Trigonal AgCu2LaBi2 from first principles

This crystal was modelled from NaLi2LaBi2 (P-3m1; itself a constructed crystal) by replacing Na by Ag, then replacing Li by Cu.

Method
PBEsol: plane-wave DFT (VASP), gave the structure
HSE06: hybrid DFT (VASP), at the PBEsol geometry
MACE-MPA-0: machine-learned potential, relaxed for itself
r2SCAN: meta-GGA DFT (GPAW), relaxed for itself

Computing times, on virtual CPUs of a shared Intel Xeon server
Method | k-points | One run
PBEsol (VASP) | 10×10×5 | not given
r2SCAN (GPAW) | 10×10×5 | 2 min on 8 CPUs
TASK (VASP) | 10×10×5 | not given
HSE06 (VASP) | 10×10×6 | not given
MACE-MPA-0 | n/a | under 1 s on 1 CPU
One run is the wall time to compute the 6-atom cell from scratch, at fixed geometry with those k-points, plus any analysis of its bands, orbitals and charges, which differs between methods. HSE06 (VASP) takes its exact exchange from every second k-point along each axis.

HSE06 tends to make a metal's bands too wide and its moments too large, so a GGA is often nearer to measurement. The density of states is a broadened average over interpolated bands, and can be 20% or more from the value at the Fermi level itself.

Properties
Method | Formation energy (eV/atom) | Volume per atom (Å³) | Density of states at E_F (states/eV per atom)
PBEsol | −0.234 | 21.84 | 0.13
HSE06 | n/a | n/a | 0.06
MACE-MPA-0 | −0.218 | 22.90 | n/a
r2SCAN | −0.281 | 22.83 | 0.08

It has no band gap in PBEsol. It has none in HSE06 either.

Stability
At 0 K, MACE-MPA-0 finds almost no stiffness against one strain.

Structure
data_AgCu2LaBi2
_symmetry_space_group_name_H-M 'P-3m1'
_symmetry_Int_Tables_number 164
_cell_length_a 4.533
_cell_length_b 4.533
_cell_length_c 7.364
_cell_angle_alpha 90
_cell_angle_beta 90
_cell_angle_gamma 120
loop_
_atom_site_label
_atom_site_fract_x
_atom_site_fract_y
_atom_site_fract_z
Cu1 0.3333 0.6667 0.1484
Ag1 0 0 0
La1 0 0 0.5
Bi1 0.6667 0.3333 0.2428